Relaxed structures from a DFT study of Sn on Ga's site at the threading edge (a-type) dislocation in GaN (P63mc)

They can include metastable forms and reference structures, such as a clean host or a free molecule. Learned potentials proposed many of the starting structures, and made any amorphous part.

The defect in the dipole's cell (Ga339N340Sn, charge -1), relaxed in r2SCAN:
680
Lattice="27.1054 0 -0.0001 1.511 27.6512 -0.0001 0 0 10.3674" pbc="T T T"
Ga 19.522 1.542 -0.001
Ga 16.192 1.602 0.001
Ga 22.861 1.597 0.001
Ga 12.822 1.765 0.002
Ga 26.252 1.757 0.002
Ga 2.559 1.941 0.002
Ga 9.428 1.948 0.002
Ga 5.998 2.126 0
Ga 17.884 4.283 -0.001
Ga 21.162 4.273 -0.001
Ga 4.123 4.739 0.004
Ga 7.868 4.754 0.004
Ga 19.523 7.007 0
Ga 22.719 7.031 -0.001
Ga 16.335 7.068 -0.001
Ga 10.044 7.398 -0.001
Ga 17.973 9.801 0.001
Ga 21.073 9.77 0.001
Ga 24.164 9.849 0.002
Ga 14.91 9.937 0.002
Ga 27.193 10.044 0.003
Ga 11.896 10.126 0.003
Ga 8.969 10.413 -0.001
Ga 16.494 12.686 -0.001
Ga 25.586 12.765 0
Ga 13.5 12.892 0.001
Ga 1.441 13.058 0.001
Ga 10.526 13.12 0.003
Ga 4.45 13.264 0.002
Ga 7.513 13.283 0.003
Ga 26.979 15.769 0
Ga 12.077 15.859 0.004
Ga 2.894 15.972 0.004
Ga 9.045 16.011 0.006
Ga 5.968 16.053 0.005
Ga 16.726 18.409 0.003
Ga 25.33 18.476 0.007
Ga 13.693 18.6 0.004
Ga 1.275 18.683 0.006
Ga 10.618 18.744 0.007
Ga 4.38 18.794 0.006
Ga 7.505 18.814 0.006
Ga 12.323 21.448 0.002
Ga 2.672 21.493 0.002
Ga 9.112 21.544 0.004
Ga 5.898 21.561 0.004
Ga 21.035 23.683 0.005
Ga 17.522 23.882 0.006
Ga 24.564 23.917 0
Ga 14.136 24.076 0.002
Ga 27.964 24.107 0.002
Ga 4.206 24.25 0.002
Ga 10.804 24.231 0.002
Ga 7.508 24.29 0.003
Ga 19.348 26.477 -0.001
Ga 22.722 26.483 -0.001
Ga 15.94 26.654 0.003
Ga 26.149 26.669 0.002
Ga 2.451 26.849 0.003
Ga 12.552 26.84 0.003
Ga 5.839 27 0.002
Ga 9.176 26.997 0.002
N 17.975 9.803 1.946
N 21.077 9.77 1.945
N 14.903 9.942 1.948
N 24.17 9.852 1.945
N 27.211 10.05 1.945
N 11.877 10.138 1.948
N 3.035 10.375 1.927
N 8.942 10.414 1.928
N 5.988 10.649 1.905
N 19.521 12.544 1.933
N 22.573 12.572 1.933
N 16.496 12.687 1.939
N 25.582 12.77 1.938
N 13.505 12.907 1.946
N 1.435 13.066 1.939
N 10.53 13.13 1.942
N 4.438 13.291 1.933
N 7.525 13.311 1.934
N 21.029 15.266 1.912
N 18.033 15.4 1.919
N 24.021 15.467 1.924
N 15.074 15.676 1.942
N 26.974 15.783 1.94
N 12.08 15.874 1.945
N 2.887 15.988 1.942
N 9.054 16.027 1.944
N 5.969 16.066 1.944
N 19.551 18.049 1.86
N 22.467 18.082 1.864
N 16.676 18.434 1.941
N 25.362 18.501 1.941
N 13.667 18.619 1.945
N 1.292 18.697 1.945
N 4.387 18.802 1.949
N 7.507 18.821 1.95
N 10.612 18.756 1.949
N 18.522 21.154 1.89
N 23.549 21.233 1.875
N 15.428 21.315 1.931
N 26.629 21.358 1.936
N 19.522 1.522 1.965
N 16.194 1.579 1.967
N 22.86 1.57 1.967
N 12.818 1.745 1.967
N 26.259 1.734 1.966
N 2.567 1.919 1.969
N 9.421 1.93 1.97
N 5.997 2.095 1.976
N 17.883 4.27 1.961
N 21.164 4.257 1.961
N 24.473 4.332 1.963
N 14.589 4.364 1.963
N 0.734 4.498 1.966
N 11.244 4.533 1.967
N 4.171 4.712 1.975
N 7.819 4.729 1.976
N 19.524 7 1.955
N 22.733 7.024 1.955
N 16.323 7.064 1.956
N 25.955 7.141 1.956
N 13.121 7.204 1.958
N 2.094 7.361 1.955
N 9.893 7.409 1.956
N 5.212 7.797 1.955
N 6.78 7.806 1.956
N 2.708 21.495 1.95
N 9.103 21.544 1.954
N 12.282 21.456 1.95
N 5.907 21.559 1.954
N 21.043 23.622 1.984
N 17.491 23.88 1.97
N 24.605 23.927 1.963
N 14.113 24.072 1.961
N 27.986 24.097 1.961
N 4.214 24.236 1.962
N 10.797 24.221 1.962
N 7.508 24.279 1.963
N 19.35 26.448 1.971
N 22.721 26.452 1.972
N 15.934 26.635 1.967
N 26.161 26.65 1.965
N 2.457 26.827 1.965
N 12.546 26.822 1.966
N 5.838 26.979 1.968
N 9.178 26.978 1.968
Ga 17.852 0.657 2.593
Ga 21.194 0.66 2.593
Ga 14.472 0.821 2.595
Ga 24.594 0.83 2.595
Ga 0.896 1.01 2.596
Ga 11.083 1.007 2.596
Ga 4.312 1.18 2.594
Ga 7.681 1.179 2.594
Ga 16.22 3.427 2.594
Ga 19.521 3.369 2.593
Ga 22.831 3.416 2.593
Ga 12.883 3.584 2.595
Ga 26.188 3.569 2.595
Ga 2.486 3.757 2.599
Ga 9.5 3.771 2.599
Ga 5.997 3.972 2.6
Ga 17.909 6.113 2.594
Ga 21.135 6.1 2.594
Ga 14.687 6.208 2.594
Ga 24.373 6.173 2.593
Ga 0.529 6.334 2.594
Ga 11.45 6.373 2.594
Ga 3.818 6.534 2.595
Ga 8.176 6.554 2.596
Ga 19.519 8.841 2.595
Ga 16.401 8.907 2.596
Ga 22.649 8.864 2.595
Ga 13.322 9.049 2.598
Ga 25.756 8.978 2.597
Ga 1.7 9.187 2.599
Ga 10.291 9.242 2.6
Ga 4.61 9.553 2.594
Ga 7.377 9.569 2.594
Ga 17.975 11.638 2.593
Ga 21.056 11.602 2.591
Ga 24.131 11.687 2.593
Ga 14.94 11.787 2.595
Ga 27.15 11.895 2.594
Ga 11.944 11.992 2.595
Ga 3.005 12.198 2.595
Ga 8.971 12.237 2.596
Ga 5.986 12.405 2.596
Ga 19.502 14.363 2.586
Ga 22.576 14.394 2.586
Ga 16.488 14.522 2.59
Ga 25.579 14.607 2.59
Ga 13.519 14.759 2.594
Ga 1.435 14.899 2.594
Ga 10.525 14.964 2.596
Ga 4.445 15.096 2.598
Ga 7.505 15.116 2.598
Ga 21.018 17.061 2.565
Ga 18.033 17.216 2.591
Ga 24.004 17.292 2.596
Ga 15.115 17.526 2.595
Ga 26.937 17.621 2.596
Ga 12.104 17.713 2.596
Ga 2.864 17.812 2.597
Ga 5.952 17.887 2.597
Ga 9.047 17.851 2.597
Ga 19.632 19.813 2.629
Sn 22.034 20.027 2.59
Ga 16.892 20.273 2.599
Ga 25.14 20.325 2.602
Ga 1.151 20.524 2.588
Ga 13.815 20.454 2.588
Ga 4.323 20.63 2.592
Ga 7.503 20.65 2.593
Ga 10.672 20.587 2.592
Ga 19.128 22.877 2.605
Ga 22.967 22.969 2.596
Ga 15.735 23.121 2.588
Ga 26.354 23.164 2.589
Ga 2.582 23.319 2.59
Ga 12.417 23.283 2.59
Ga 5.872 23.39 2.592
Ga 9.14 23.376 2.592
Ga 21.032 25.52 2.592
Ga 17.593 25.707 2.593
Ga 24.494 25.746 2.593
Ga 14.197 25.9 2.593
Ga 27.902 25.923 2.593
Ga 4.177 26.073 2.593
Ga 7.508 26.119 2.593
Ga 10.832 26.059 2.593
N 17.913 6.117 4.547
N 21.128 6.105 4.547
N 14.711 6.208 4.547
N 24.349 6.177 4.546
N 0.449 6.324 4.543
N 11.533 6.36 4.544
N 3.563 6.492 4.524
N 8.438 6.511 4.525
N 19.516 8.832 4.539
N 16.402 8.894 4.54
N 22.643 8.855 4.538
N 13.337 9.03 4.54
N 25.741 8.964 4.537
N 1.665 9.163 4.534
N 10.331 9.218 4.536
N 4.539 9.537 4.505
N 7.452 9.552 4.506
N 17.966 11.618 4.532
N 21.056 11.585 4.53
N 24.14 11.666 4.532
N 14.927 11.761 4.536
N 27.164 11.868 4.534
N 11.937 11.968 4.539
N 3.005 12.188 4.526
N 8.976 12.228 4.528
N 5.989 12.367 4.516
N 19.496 14.338 4.517
N 22.588 14.364 4.517
N 16.464 14.487 4.527
N 25.611 14.568 4.526
N 13.502 14.733 4.537
N 1.452 14.882 4.532
N 10.514 14.948 4.536
N 4.456 15.076 4.531
N 7.498 15.096 4.532
N 21.035 17.036 4.481
N 18.01 17.167 4.511
N 24.05 17.228 4.514
N 15.104 17.503 4.535
N 26.956 17.603 4.534
N 12.093 17.697 4.541
N 2.877 17.799 4.538
N 9.039 17.839 4.541
N 5.954 17.877 4.54
N 19.599 19.754 4.465
N 22.467 19.815 4.526
N 16.854 20.278 4.539
N 25.216 20.342 4.539
N 1.187 20.525 4.542
N 13.79 20.451 4.544
N 4.334 20.632 4.546
N 10.66 20.586 4.546
N 7.501 20.651 4.547
N 17.849 0.682 4.561
N 21.197 0.686 4.56
N 14.469 0.851 4.558
N 24.594 0.862 4.557
N 0.896 1.044 4.559
N 11.081 1.037 4.56
N 4.318 1.216 4.564
N 7.675 1.213 4.564
N 16.22 3.444 4.555
N 19.521 3.385 4.555
N 22.829 3.436 4.554
N 12.889 3.601 4.556
N 26.18 3.59 4.555
N 2.474 3.773 4.563
N 9.512 3.784 4.564
N 5.998 4.034 4.576
N 19.152 22.924 4.567
N 22.936 22.965 4.562
N 15.732 23.151 4.558
N 26.357 23.201 4.557
N 2.586 23.344 4.555
N 12.412 23.303 4.555
N 5.873 23.407 4.554
N 9.137 23.392 4.554
N 21.035 25.548 4.568
N 17.591 25.743 4.56
N 24.491 25.774 4.558
N 14.192 25.935 4.557
N 27.905 25.963 4.556
N 4.182 26.105 4.558
N 7.507 26.144 4.558
N 10.826 26.088 4.559
Ga 4.885 7.715 5.09
Ga 7.11 7.729 5.091
Ga 19.522 1.539 5.183
Ga 16.193 1.6 5.184
Ga 22.86 1.595 5.184
Ga 12.82 1.767 5.185
Ga 26.253 1.76 5.186
Ga 2.561 1.944 5.186
Ga 9.426 1.951 5.186
Ga 5.998 2.129 5.184
Ga 17.884 4.282 5.183
Ga 21.162 4.272 5.183
Ga 24.465 4.35 5.182
Ga 14.596 4.377 5.182
Ga 0.712 4.512 5.181
Ga 11.264 4.542 5.18
Ga 4.124 4.739 5.187
Ga 7.868 4.755 5.188
Ga 19.523 7.006 5.183
Ga 22.718 7.03 5.183
Ga 16.336 7.066 5.183
Ga 25.909 7.143 5.182
Ga 13.168 7.201 5.182
Ga 1.946 7.352 5.183
Ga 10.043 7.398 5.183
Ga 17.974 9.799 5.185
Ga 21.073 9.768 5.185
Ga 24.163 9.847 5.186
Ga 14.908 9.931 5.186
Ga 27.195 10.039 5.187
Ga 11.895 10.125 5.187
Ga 3.012 10.374 5.182
Ga 8.968 10.412 5.183
Ga 5.99 10.573 5.172
Ga 19.519 12.539 5.182
Ga 22.576 12.565 5.182
Ga 16.486 12.672 5.184
Ga 25.593 12.752 5.184
Ga 13.498 12.889 5.184
Ga 1.443 13.056 5.183
Ga 10.525 13.119 5.187
Ga 4.451 13.263 5.186
Ga 7.513 13.282 5.187
Ga 21.036 15.274 5.165
Ga 18.025 15.386 5.181
Ga 24.038 15.443 5.18
Ga 15.07 15.658 5.179
Ga 26.982 15.767 5.18
Ga 12.073 15.857 5.187
Ga 2.898 15.971 5.187
Ga 9.043 16.01 5.189
Ga 5.969 16.052 5.189
Ga 19.582 18.075 5.168
Ga 22.464 18.107 5.169
Ga 16.705 18.422 5.159
Ga 25.348 18.491 5.162
Ga 13.673 18.604 5.186
Ga 1.293 18.686 5.186
Ga 10.609 18.745 5.19
Ga 4.388 18.795 5.189
Ga 7.505 18.814 5.19
Ga 18.602 21.086 5.176
Ga 23.495 21.144 5.19
Ga 15.423 21.314 5.196
Ga 26.657 21.368 5.194
Ga 2.717 21.501 5.189
Ga 9.1 21.547 5.189
Ga 12.276 21.457 5.189
Ga 5.909 21.564 5.189
Ga 21.035 23.642 5.185
Ga 17.501 23.894 5.185
Ga 24.588 23.932 5.186
Ga 14.117 24.095 5.186
Ga 27.983 24.127 5.186
Ga 10.796 24.238 5.186
Ga 4.214 24.258 5.186
Ga 7.508 24.295 5.187
Ga 19.347 26.469 5.182
Ga 22.723 26.475 5.182
Ga 15.935 26.66 5.187
Ga 26.156 26.676 5.187
Ga 12.546 26.848 5.187
Ga 2.457 26.857 5.187
Ga 5.841 27.005 5.186
Ga 9.175 27.001 5.186
N 19.523 1.522 7.149
N 22.86 1.57 7.15
N 26.257 1.732 7.15
N 17.883 4.27 7.145
N 21.165 4.257 7.145
N 24.473 4.332 7.146
N 14.589 4.364 7.147
N 0.733 4.497 7.15
N 19.524 7.001 7.139
N 22.733 7.024 7.139
N 16.324 7.065 7.14
N 25.955 7.141 7.14
N 13.121 7.205 7.142
N 2.094 7.36 7.139
N 9.893 7.409 7.14
N 5.212 7.796 7.139
N 6.78 7.806 7.14
N 17.976 9.805 7.13
N 21.077 9.771 7.129
N 14.904 9.943 7.133
N 24.17 9.852 7.129
N 27.211 10.049 7.129
N 11.877 10.138 7.132
N 3.035 10.374 7.111
N 8.942 10.414 7.112
N 5.988 10.648 7.088
N 19.523 12.55 7.117
N 22.573 12.574 7.117
N 16.497 12.69 7.126
N 25.584 12.768 7.124
N 13.505 12.907 7.13
N 1.436 13.064 7.123
N 10.531 13.13 7.126
N 4.438 13.291 7.117
N 7.526 13.31 7.118
N 21.035 15.281 7.088
N 18.037 15.411 7.114
N 24.027 15.461 7.114
N 15.075 15.676 7.125
N 26.977 15.78 7.123
N 12.081 15.874 7.129
N 2.889 15.988 7.126
N 9.055 16.027 7.128
N 5.97 16.066 7.128
N 19.567 18.089 7.091
N 22.488 18.111 7.091
N 16.677 18.433 7.108
N 25.377 18.498 7.109
N 13.668 18.619 7.13
N 1.299 18.698 7.129
N 4.39 18.802 7.133
N 7.509 18.821 7.134
N 10.613 18.756 7.133
N 18.536 21.149 7.125
N 23.528 21.185 7.136
N 15.441 21.308 7.149
N 26.634 21.357 7.147
N 2.71 21.494 7.141
N 9.104 21.544 7.141
N 12.286 21.454 7.141
N 5.908 21.558 7.141
N 24.59 23.91 7.15
N 14.116 24.071 7.147
N 27.983 24.097 7.147
N 4.213 24.236 7.147
N 10.798 24.22 7.147
N 7.509 24.279 7.147
N 2.456 26.826 7.15
N 16.194 1.579 7.15
N 12.818 1.745 7.151
N 2.566 1.919 7.153
N 9.421 1.93 7.154
N 5.997 2.095 7.16
N 11.244 4.533 7.151
N 4.171 4.712 7.159
N 7.819 4.729 7.16
N 21.036 23.62 7.159
N 17.492 23.883 7.151
N 19.35 26.448 7.154
N 22.72 26.451 7.153
N 15.934 26.636 7.151
N 26.156 26.644 7.151
N 12.547 26.822 7.15
N 5.838 26.979 7.153
N 9.179 26.978 7.153
Ga 19.909 19.933 7.605
Ga 22.149 19.961 7.584
Ga 21.035 17.084 7.737
Ga 17.853 0.657 7.775
Ga 21.194 0.659 7.775
Ga 14.472 0.821 7.778
Ga 24.591 0.826 7.778
Ga 0.895 1.009 7.78
Ga 11.084 1.007 7.78
Ga 4.312 1.179 7.778
Ga 7.681 1.179 7.778
Ga 16.22 3.428 7.777
Ga 19.522 3.369 7.777
Ga 22.831 3.416 7.777
Ga 12.883 3.584 7.779
Ga 26.187 3.567 7.778
Ga 2.486 3.757 7.783
Ga 9.5 3.771 7.783
Ga 5.997 3.972 7.784
Ga 17.91 6.114 7.778
Ga 21.135 6.1 7.777
Ga 14.688 6.209 7.778
Ga 24.373 6.173 7.777
Ga 0.529 6.333 7.777
Ga 11.45 6.373 7.778
Ga 3.818 6.534 7.779
Ga 8.176 6.554 7.78
Ga 19.519 8.842 7.778
Ga 16.402 8.908 7.78
Ga 22.649 8.864 7.779
Ga 13.323 9.049 7.782
Ga 25.756 8.978 7.781
Ga 1.7 9.186 7.784
Ga 10.291 9.243 7.784
Ga 4.61 9.553 7.777
Ga 7.378 9.569 7.777
Ga 17.978 11.641 7.776
Ga 21.056 11.604 7.774
Ga 24.13 11.688 7.777
Ga 14.941 11.789 7.779
Ga 27.152 11.893 7.778
Ga 11.945 11.992 7.779
Ga 3.006 12.197 7.779
Ga 8.972 12.237 7.78
Ga 5.987 12.405 7.78
Ga 19.511 14.373 7.765
Ga 22.572 14.398 7.766
Ga 16.492 14.529 7.774
Ga 25.584 14.604 7.774
Ga 13.521 14.76 7.775
Ga 1.437 14.898 7.776
Ga 10.526 14.964 7.779
Ga 4.446 15.096 7.781
Ga 7.505 15.115 7.782
Ga 18.045 17.242 7.754
Ga 24.021 17.291 7.755
Ga 15.123 17.528 7.768
Ga 26.941 17.621 7.77
Ga 12.106 17.713 7.778
Ga 2.867 17.811 7.779
Ga 5.954 17.887 7.781
Ga 9.048 17.851 7.781
Ga 16.942 20.253 7.769
Ga 25.129 20.311 7.771
Ga 1.152 20.52 7.781
Ga 13.825 20.45 7.779
Ga 4.324 20.629 7.779
Ga 7.504 20.649 7.779
Ga 10.675 20.586 7.779
Ga 19.141 22.891 7.767
Ga 22.931 22.928 7.764
Ga 15.744 23.12 7.772
Ga 26.344 23.164 7.772
Ga 2.58 23.319 7.775
Ga 12.421 23.283 7.775
Ga 5.871 23.39 7.777
Ga 9.141 23.376 7.777
Ga 21.034 25.52 7.767
Ga 17.594 25.709 7.776
Ga 24.486 25.732 7.775
Ga 14.199 25.899 7.778
Ga 27.9 25.921 7.778
Ga 4.177 26.072 7.778
Ga 7.508 26.119 7.777
Ga 10.833 26.058 7.777
N 17.848 0.687 9.743
N 21.199 0.691 9.743
N 14.471 0.847 9.742
N 24.591 0.857 9.741
N 0.893 1.037 9.743
N 11.084 1.031 9.744
N 4.317 1.212 9.748
N 7.676 1.21 9.748
N 16.219 3.445 9.739
N 19.521 3.387 9.738
N 22.83 3.437 9.738
N 12.89 3.599 9.74
N 26.18 3.588 9.739
N 2.473 3.771 9.747
N 9.513 3.782 9.748
N 17.913 6.118 9.731
N 21.128 6.106 9.731
N 14.711 6.209 9.731
N 24.349 6.178 9.73
N 0.449 6.324 9.727
N 11.534 6.36 9.728
N 3.562 6.492 9.708
N 8.438 6.511 9.709
N 19.516 8.834 9.723
N 16.402 8.896 9.723
N 22.643 8.857 9.722
N 13.339 9.033 9.724
N 25.741 8.965 9.721
N 1.663 9.166 9.718
N 10.332 9.219 9.72
N 4.538 9.538 9.689
N 7.452 9.553 9.69
N 17.966 11.621 9.715
N 21.056 11.587 9.714
N 24.14 11.668 9.715
N 14.933 11.771 9.72
N 27.159 11.877 9.718
N 11.939 11.97 9.722
N 3.003 12.19 9.71
N 8.977 12.229 9.712
N 5.988 12.368 9.7
N 19.496 14.339 9.698
N 22.588 14.364 9.699
N 16.483 14.514 9.712
N 25.593 14.592 9.712
N 13.509 14.737 9.721
N 1.446 14.886 9.716
N 10.518 14.95 9.72
N 4.454 15.078 9.715
N 7.498 15.098 9.716
N 21.035 16.999 9.653
N 18.067 17.235 9.685
N 24.003 17.285 9.688
N 15.134 17.509 9.717
N 26.93 17.61 9.716
N 12.108 17.7 9.725
N 2.864 17.802 9.722
N 9.044 17.842 9.725
N 5.951 17.88 9.724
N 20.246 19.857 9.687
N 21.823 19.873 9.69
N 17.1 20.24 9.723
N 24.975 20.302 9.723
N 13.876 20.445 9.734
N 28.206 20.52 9.734
N 4.308 20.632 9.733
N 10.688 20.585 9.733
N 7.502 20.652 9.733
N 19.203 22.933 9.742
N 22.878 22.971 9.734
N 15.769 23.132 9.74
N 26.319 23.179 9.739
N 2.571 23.336 9.738
N 12.428 23.295 9.739
N 5.868 23.404 9.738
N 9.141 23.388 9.738
N 21.035 25.569 9.748
N 17.6 25.734 9.745
N 24.48 25.762 9.742
N 14.201 25.922 9.742
N 27.896 25.948 9.742
N 4.178 26.099 9.743
N 7.507 26.14 9.742
N 10.83 26.082 9.743
N 5.997 4.032 9.76
Ga 4.884 7.715 10.274
Ga 7.11 7.729 10.274
Ga 19.645 18.089 10.323
Ga 22.411 18.107 10.32
Ga 23.24 21.136 10.319
Ga 14.595 4.378 10.366
Ga 24.465 4.35 10.366
Ga 0.712 4.511 10.364
Ga 11.265 4.542 10.364
Ga 25.909 7.145 10.365
Ga 13.168 7.203 10.365
Ga 1.946 7.353 10.366
Ga 3.011 10.376 10.366
Ga 5.989 10.573 10.355
Ga 19.517 12.539 10.365
Ga 22.578 12.565 10.366
Ga 21.035 15.253 10.358
Ga 18.048 15.417 10.357
Ga 24.017 15.468 10.362
Ga 15.075 15.66 10.366
Ga 18.841 21.092 10.351
Ga 15.554 21.284 10.358
Ga 26.525 21.338 10.364
